Relaxed structures from a DFT study of Mo((CH3)3CN)(N(CH3)2)2 adsorbed on Si-terminated Mo3Si(110)

They can include metastable forms and reference structures, such as a clean host or a free molecule. Learned potentials proposed many of the starting structures, and made any amorphous part.

A slab (C8H21Mo73N3Si36), relaxed in rev-vdW-DF2 with the first 48 atoms held:
141
Lattice="14.6733 0 0 -4.8911 13.8341 0 0 0 25" pbc="T T F"
Si 7.337 0 6
Si 3.261 1.153 6
Si -0.815 2.306 6
Si 9.782 3.459 6
Si 5.706 4.611 6
Si 1.63 5.764 6
Si -2.446 6.917 6
Si 8.152 8.07 6
Si 4.076 9.223 6
Si 0 10.376 6
Si -4.076 11.528 6
Si 6.522 12.681 6
Mo 0.815 0.288 6.865
Mo 9.782 0.865 6.865
Mo 7.337 2.594 6.865
Mo 1.63 3.17 6.865
Mo -0.815 4.9 6.865
Mo 8.152 5.476 6.865
Mo 5.706 7.205 6.865
Mo 0 7.782 6.865
Mo -2.446 9.511 6.865
Mo 6.521 10.087 6.865
Mo 4.076 11.817 6.865
Mo -1.63 12.393 6.865
Mo 5.299 0.576 7.729
Mo 12.635 0.576 7.729
Mo 4.484 2.882 7.729
Mo 11.82 2.882 7.729
Mo 3.668 5.188 7.729
Mo 11.005 5.188 7.729
Mo 2.853 7.493 7.729
Mo 10.19 7.493 7.729
Mo 2.038 9.799 7.729
Mo 9.375 9.799 7.729
Mo 1.223 12.105 7.729
Mo 8.559 12.105 7.729
Mo 8.152 0.288 8.594
Mo 2.446 0.865 8.594
Mo 0 2.594 8.594
Mo 8.967 3.17 8.594
Mo 6.522 4.9 8.594
Mo 0.815 5.476 8.594
Mo -1.63 7.205 8.594
Mo 7.337 7.782 8.594
Mo 4.891 9.511 8.594
Mo -0.815 10.087 8.594
Mo -3.261 11.817 8.594
Mo 5.706 12.393 8.594
Si 0.017 0 9.438
Si 10.59 1.147 9.434
Si 6.531 2.298 9.437
Si -1.615 4.618 9.438
Si 8.952 5.762 9.432
Si 4.894 6.927 9.437
Si 0.798 8.062 9.444
Si -3.242 9.229 9.438
Si 7.322 10.37 9.43
Si 3.273 11.533 9.435
Si -0.834 12.673 9.441
Si 2.408 3.443 9.457
Mo 4.138 1.485 10.338
Mo 12.96 1.989 10.339
Mo 10.684 3.787 10.306
Mo 4.84 4.301 10.253
Mo 11.317 6.594 10.321
Mo 9.064 8.392 10.316
Mo 3.165 8.899 10.306
Mo 0.909 10.698 10.323
Mo 9.687 11.204 10.318
Mo 7.431 12.995 10.311
Mo 1.528 13.51 10.307
Mo 2.521 6.053 10.355
Mo 1.198 1.688 11.165
Mo 8.556 1.728 11.155
Mo 0.362 4.031 11.19
Mo 7.749 4.039 11.155
Mo -0.41 6.33 11.166
Mo 6.938 6.342 11.156
Mo -1.214 8.65 11.166
Mo 6.12 8.649 11.158
Mo -2.03 10.947 11.172
Mo 5.297 10.95 11.161
Mo -2.855 13.251 11.171
Mo 4.474 13.253 11.16
Mo 11.32 1.404 12.053
Mo 5.761 2.055 12.067
Mo 3.171 3.713 12.073
Mo 12.28 4.362 12.085
Mo 9.696 6.026 12.105
Mo 4.155 6.64 12.06
Mo 1.569 8.323 12.109
Mo 10.666 8.957 12.11
Mo 8.072 10.635 12.105
Mo 2.521 11.266 12.106
Mo -0.078 12.962 12.11
Mo 9.023 13.555 12.101
Si 9.861 3.479 12.681
Si 5.616 4.58 12.683
Si 12.148 6.9 12.685
Si 8.228 8.097 12.688
Si 3.998 9.189 12.675
Si 0.084 10.406 12.699
Si 10.513 11.487 12.687
Si 6.596 12.71 12.685
Si 2.354 13.813 12.679
Si 3.302 1.177 12.816
Si 13.807 2.256 12.805
Si 1.689 5.83 12.87
Mo 1.542 3.231 13.779
H -1.278 4.612 14.406
N 1.481 5.052 14.481
N 2.7 1.496 14.587
N -0.676 2.586 14.617
H -3.529 13.69 14.553
H 12.09 3.481 14.94
H 4.227 2.91 15.036
C 13.166 3.728 15.031
H 0.365 7.466 15.021
H 14.14 0.523 15.101
C 2.098 0.31 15.228
H 2.876 7.304 15.215
H -2.01 13.394 15.434
H 12.599 1.281 15.549
C 13.692 1.444 15.493
C 3.778 2.006 15.47
H 4.569 1.244 15.59
C 1.453 5.74 15.793
H 3.637 5.821 15.84
H -0.686 6.253 15.788
C 0.292 6.746 15.852
C 2.781 6.502 15.961
H -1.317 4.004 16.08
H 1.617 0.587 16.179
H 14.07 1.629 16.514
H 3.36 2.239 16.463
H 0.483 4.046 16.8
H 0.334 7.31 16.797
H 2.26 4.079 16.938
C 1.354 4.704 16.92
H 2.826 6.954 16.964
H 1.273 5.207 17.895

A slab (C8H21Mo73N3Si36), relaxed in rev-vdW-DF2 with the first 48 atoms held:
141
Lattice="14.6733 0 0 -4.8911 13.8341 0 0 0 25" pbc="T T F"
Si 7.337 0 6
Si 3.261 1.153 6
Si -0.815 2.306 6
Si 9.782 3.459 6
Si 5.706 4.611 6
Si 1.63 5.764 6
Si -2.446 6.917 6
Si 8.152 8.07 6
Si 4.076 9.223 6
Si 0 10.376 6
Si -4.076 11.528 6
Si 6.522 12.681 6
Mo 0.815 0.288 6.865
Mo 9.782 0.865 6.865
Mo 7.337 2.594 6.865
Mo 1.63 3.17 6.865
Mo -0.815 4.9 6.865
Mo 8.152 5.476 6.865
Mo 5.706 7.205 6.865
Mo 0 7.782 6.865
Mo -2.446 9.511 6.865
Mo 6.521 10.087 6.865
Mo 4.076 11.817 6.865
Mo -1.63 12.393 6.865
Mo 5.299 0.576 7.729
Mo 12.635 0.576 7.729
Mo 4.484 2.882 7.729
Mo 11.82 2.882 7.729
Mo 3.668 5.188 7.729
Mo 11.005 5.188 7.729
Mo 2.853 7.493 7.729
Mo 10.19 7.493 7.729
Mo 2.038 9.799 7.729
Mo 9.375 9.799 7.729
Mo 1.223 12.105 7.729
Mo 8.559 12.105 7.729
Mo 8.152 0.288 8.594
Mo 2.446 0.865 8.594
Mo 0 2.594 8.594
Mo 8.967 3.17 8.594
Mo 6.522 4.9 8.594
Mo 0.815 5.476 8.594
Mo -1.63 7.205 8.594
Mo 7.337 7.782 8.594
Mo 4.891 9.511 8.594
Mo -0.815 10.087 8.594
Mo -3.261 11.817 8.594
Mo 5.706 12.393 8.594
Si 0.006 0.002 9.441
Si 10.581 1.15 9.439
Si 6.54 2.315 9.437
Si 2.431 3.455 9.438
Si -1.613 4.618 9.435
Si 8.951 5.759 9.437
Si 4.911 6.921 9.438
Si 0.806 8.061 9.441
Si -3.245 9.227 9.435
Si 7.322 10.369 9.438
Si 3.291 11.538 9.438
Si -0.828 12.684 9.444
Mo 4.173 1.476 10.312
Mo 12.947 1.992 10.317
Mo 10.695 3.782 10.319
Mo 4.796 4.288 10.324
Mo 2.542 6.087 10.312
Mo 11.32 6.595 10.316
Mo 9.063 8.393 10.318
Mo 3.181 8.91 10.331
Mo 0.885 10.689 10.274
Mo 9.692 11.199 10.316
Mo 7.416 12.998 10.345
Mo 1.554 13.514 10.331
Mo 1.227 1.732 11.162
Mo 8.558 1.728 11.167
Mo 0.412 4.038 11.165
Mo 7.74 4.037 11.169
Mo -0.403 6.341 11.165
Mo 6.927 6.336 11.171
Mo -1.224 8.647 11.162
Mo 6.112 8.646 11.166
Mo -2.039 10.95 11.161
Mo 5.305 10.94 11.159
Mo -2.851 13.259 11.164
Mo 4.479 13.271 11.157
Mo 2.49 11.256 12.034
Mo 11.349 1.438 12.105
Mo 5.794 2.019 12.099
Mo 3.19 3.722 12.114
Mo 12.306 4.353 12.111
Mo 9.712 6.028 12.105
Mo 4.147 6.683 12.099
Mo 1.587 8.352 12.085
Mo 10.674 8.959 12.113
Mo 8.099 10.627 12.102
Mo -0.037 12.946 12.085
Mo 9.045 13.574 12.091
Si 3.351 1.177 12.686
Si 13.786 2.279 12.691
Si 9.865 3.5 12.685
Si 5.621 4.581 12.694
Si 1.717 5.803 12.687
Si 12.156 6.891 12.688
Si 8.241 8.09 12.685
Si 0.079 10.404 12.674
Si 10.524 11.503 12.691
Si 6.594 12.709 12.734
Si 4.034 9.279 12.81
Si 2.45 13.764 12.81
Mo 4.648 12.017 14.038
H 9.359 1.331 14.564
H 6.484 9.446 14.557
N 4.397 9.845 14.569
N 3.087 13.548 14.569
H 1.569 12.14 15.049
H 2.331 9.989 15.05
C 8.531 0.948 15.174
H 7.745 1.723 15.228
H 5.472 8.134 15.231
C 5.601 9.23 15.171
H 8.208 11.953 15.326
H 12.2 0.523 15.381
C 3.266 9.633 15.501
N 5.551 12.332 15.526
C 2.074 13.004 15.5
H 3.155 8.555 15.72
H 1.311 13.773 15.72
H 8.894 0.728 16.188
H 5.751 9.632 16.183
C 7.799 11.808 16.337
C 11.824 0.319 16.395
H 3.459 10.174 16.441
H 2.563 12.703 16.44
H 7.587 10.741 16.479
C 6.536 12.671 16.534
H 10.977 0.987 16.597
H 12.624 0.553 17.114
H 8.565 12.108 17.067
C 5.921 12.409 17.921
H 5.643 11.351 18.03
H 5.02 13.023 18.068
H 6.646 12.661 18.709

A slab (C8H21Mo73N3Si36), relaxed in rev-vdW-DF2 with the first 48 atoms held:
141
Lattice="14.6733 0 0 -4.8911 13.8341 0 0 0 25" pbc="T T F"
Si 7.337 0 6
Si 3.261 1.153 6
Si -0.815 2.306 6
Si 9.782 3.459 6
Si 5.706 4.611 6
Si 1.63 5.764 6
Si -2.446 6.917 6
Si 8.152 8.07 6
Si 4.076 9.223 6
Si 0 10.376 6
Si -4.076 11.528 6
Si 6.522 12.681 6
Mo 0.815 0.288 6.865
Mo 9.782 0.865 6.865
Mo 7.337 2.594 6.865
Mo 1.63 3.17 6.865
Mo -0.815 4.9 6.865
Mo 8.152 5.476 6.865
Mo 5.706 7.205 6.865
Mo 0 7.782 6.865
Mo -2.446 9.511 6.865
Mo 6.521 10.087 6.865
Mo 4.076 11.817 6.865
Mo -1.63 12.393 6.865
Mo 5.299 0.576 7.729
Mo 12.635 0.576 7.729
Mo 4.484 2.882 7.729
Mo 11.82 2.882 7.729
Mo 3.668 5.188 7.729
Mo 11.005 5.188 7.729
Mo 2.853 7.493 7.729
Mo 10.19 7.493 7.729
Mo 2.038 9.799 7.729
Mo 9.375 9.799 7.729
Mo 1.223 12.105 7.729
Mo 8.559 12.105 7.729
Mo 8.152 0.288 8.594
Mo 2.446 0.865 8.594
Mo 0 2.594 8.594
Mo 8.967 3.17 8.594
Mo 6.522 4.9 8.594
Mo 0.815 5.476 8.594
Mo -1.63 7.205 8.594
Mo 7.337 7.782 8.594
Mo 4.891 9.511 8.594
Mo -0.815 10.087 8.594
Mo -3.261 11.817 8.594
Mo 5.706 12.393 8.594
Si 0.012 0.017 9.441
Si 10.584 1.156 9.429
Si 6.535 2.312 9.429
Si 2.427 3.457 9.435
Si 8.951 5.746 9.435
Si 4.902 6.922 9.433
Si 0.806 8.064 9.43
Si -3.245 9.225 9.437
Si 7.317 10.376 9.434
Si 3.278 11.532 9.434
Si -0.827 12.677 9.427
Si -1.627 4.609 9.451
Mo 4.175 1.478 10.318
Mo 12.956 2.022 10.345
Mo 4.791 4.287 10.322
Mo 2.538 6.083 10.321
Mo 11.325 6.567 10.304
Mo 9.06 8.391 10.306
Mo 3.164 8.899 10.32
Mo 0.916 10.699 10.318
Mo 9.681 11.211 10.306
Mo 7.419 13.03 10.308
Mo 1.532 13.51 10.315
Mo 10.698 3.763 10.351
Mo -1.203 8.656 11.142
Mo 1.242 1.727 11.154
Mo 8.548 1.721 11.15
Mo 0.399 4.028 11.192
Mo 7.72 4.031 11.152
Mo -0.402 6.336 11.161
Mo 6.915 6.341 11.155
Mo 6.107 8.648 11.157
Mo -2.026 10.953 11.153
Mo 5.299 10.954 11.164
Mo -2.843 13.252 11.151
Mo 4.482 13.256 11.158
Mo 5.788 2.049 12.107
Mo 3.19 3.718 12.111
Mo 9.669 6.027 12.06
Mo 4.157 6.659 12.108
Mo 1.558 8.332 12.111
Mo 10.654 8.955 12.099
Mo 8.063 10.64 12.091
Mo 2.519 11.266 12.109
Mo -0.074 12.936 12.106
Mo 9.081 13.543 12.071
Mo 11.305 1.434 12.171
Mo 12.364 4.414 12.28
Si 12.155 6.954 12.633
Si 3.354 1.169 12.681
Si 9.818 3.487 12.704
Si 5.623 4.588 12.694
Si 1.72 5.799 12.692
Si 8.222 8.101 12.681
Si 3.996 9.196 12.692
Si 0.082 10.401 12.69
Si 10.531 11.465 12.664
Si 6.613 12.724 12.694
Si 2.361 13.802 12.679
Si -0.783 2.239 12.773
H -4.089 13.827 14.325
H 9.511 0.246 14.5
Mo 11.802 2.488 14.488
H -0.294 4.51 14.544
N 12.253 4.544 14.505
N 13.663 1.991 14.568
H 1.641 2.415 14.67
H 10.201 4.975 14.939
H -1.035 6.058 15.029
C -1.127 4.958 15.094
H 11.315 6.351 15.121
H 9.132 13.256 15.218
C 0.261 0.037 15.286
C 11.209 5.259 15.271
C 9.449 0.685 15.502
H 8.452 1.148 15.628
C -0.097 1.492 15.62
N 10.498 1.675 15.688
C 1.181 2.344 15.667
H 0.977 3.361 16.029
H -3.97 13.438 16.055
H -1.073 4.666 16.159
H 1.91 1.877 16.347
H 4.658 13.712 16.253
H 11.317 5.048 16.35
H 12.972 0.9 16.972
C 13.873 1.531 16.982
C 10.44 2.265 17.024
H 9.466 2.76 17.189
H 11.236 3.009 17.172
H 13.59 2.56 17.25
H -0.124 1.153 17.763
H 10.568 1.484 17.796

A slab (C8H21Mo73N3Si36), relaxed in rev-vdW-DF2 with the first 48 atoms held:
141
Lattice="14.6733 0 0 -4.8911 13.8341 0 0 0 25" pbc="T T F"
Si 7.337 0 6
Si 3.261 1.153 6
Si -0.815 2.306 6
Si 9.782 3.459 6
Si 5.706 4.611 6
Si 1.63 5.764 6
Si -2.446 6.917 6
Si 8.152 8.07 6
Si 4.076 9.223 6
Si 0 10.376 6
Si -4.076 11.528 6
Si 6.522 12.681 6
Mo 0.815 0.288 6.865
Mo 9.782 0.865 6.865
Mo 7.337 2.594 6.865
Mo 1.63 3.17 6.865
Mo -0.815 4.9 6.865
Mo 8.152 5.476 6.865
Mo 5.706 7.205 6.865
Mo 0 7.782 6.865
Mo -2.446 9.511 6.865
Mo 6.521 10.087 6.865
Mo 4.076 11.817 6.865
Mo -1.63 12.393 6.865
Mo 5.299 0.576 7.729
Mo 12.635 0.576 7.729
Mo 4.484 2.882 7.729
Mo 11.82 2.882 7.729
Mo 3.668 5.188 7.729
Mo 11.005 5.188 7.729
Mo 2.853 7.493 7.729
Mo 10.19 7.493 7.729
Mo 2.038 9.799 7.729
Mo 9.375 9.799 7.729
Mo 1.223 12.105 7.729
Mo 8.559 12.105 7.729
Mo 8.152 0.288 8.594
Mo 2.446 0.865 8.594
Mo 0 2.594 8.594
Mo 8.967 3.17 8.594
Mo 6.522 4.9 8.594
Mo 0.815 5.476 8.594
Mo -1.63 7.205 8.594
Mo 7.337 7.782 8.594
Mo 4.891 9.511 8.594
Mo -0.815 10.087 8.594
Mo -3.261 11.817 8.594
Mo 5.706 12.393 8.594
Si 0.009 0.012 9.439
Si 10.578 1.147 9.438
Si 6.538 2.311 9.436
Si 2.429 3.449 9.434
Si -1.619 4.617 9.435
Si 8.95 5.762 9.439
Si 4.91 6.926 9.441
Si 0.802 8.067 9.438
Si -3.242 9.22 9.434
Si 3.277 11.537 9.438
Si -0.832 12.678 9.432
Si 7.298 10.359 9.463
Mo 4.171 1.474 10.316
Mo 12.947 1.982 10.308
Mo 10.69 3.784 10.322
Mo 4.793 4.284 10.319
Mo 2.534 6.075 10.305
Mo 11.309 6.597 10.315
Mo 9.045 8.41 10.328
Mo 3.176 8.904 10.327
Mo 0.903 10.704 10.312
Mo 9.73 11.219 10.266
Mo 7.416 12.977 10.336
Mo 1.533 13.513 10.315
Mo 1.222 1.73 11.16
Mo 8.564 1.732 11.167
Mo 0.401 4.032 11.163
Mo 7.75 4.031 11.164
Mo -0.418 6.337 11.16
Mo 6.918 6.327 11.156
Mo -1.228 8.648 11.162
Mo 6.085 8.631 11.22
Mo -2.03 10.955 11.162
Mo 5.27 10.96 11.198
Mo -2.843 13.261 11.16
Mo 4.482 13.256 11.166
Mo 11.349 1.394 12.095
Mo 5.775 2.043 12.106
Mo 3.178 3.714 12.107
Mo 12.302 4.346 12.11
Mo 9.7 6.039 12.115
Mo 4.132 6.632 12.072
Mo 1.556 8.332 12.065
Mo 10.659 8.976 12.094
Mo 8.097 10.68 12.092
Mo 2.5 11.266 12.097
Mo -0.076 12.941 12.109
Mo 9.019 13.555 12.075
Si 3.337 1.181 12.689
Si 13.775 2.268 12.684
Si 9.868 3.482 12.697
Si 5.628 4.575 12.687
Si 1.701 5.794 12.682
Si 12.139 6.894 12.686
Si 8.209 8.104 12.705
Si 0.082 10.398 12.688
Si 10.529 11.515 12.676
Si 2.357 13.812 12.678
Si 4.001 9.203 12.793
Si 6.565 12.685 12.842
Mo 6.503 10.118 14.022
H 5.458 7.265 14.445
H 4.115 12.575 14.514
N 4.505 9.164 14.58
N 6.203 12.247 14.65
H 3.787 7.229 15.122
C 4.738 7.795 15.089
H 3.238 10.796 15.07
H 8.274 12.34 15.136
H 10.178 9.209 15.19
C 4.948 12.801 15.191
H 9.919 0.066 15.274
H 8.789 7.077 15.261
N 7.482 9.476 15.329
C 3.576 9.845 15.498
C 7.311 12.674 15.543
H 7.322 13.775 15.632
H 2.681 9.218 15.664
H 5.158 7.843 16.107
C 8.384 7.388 16.235
C 9.767 9.494 16.17
H 9.758 10.592 16.23
H 4.745 12.386 16.191
H 7.377 6.96 16.345
C 8.351 8.922 16.346
H 4.066 10.031 16.469
H 7.165 12.232 16.541
H 9.029 6.974 17.024
H 10.43 9.102 16.955
C 7.774 9.33 17.715
H 6.749 8.949 17.832
H 7.755 10.423 17.821
H 8.396 8.912 18.521
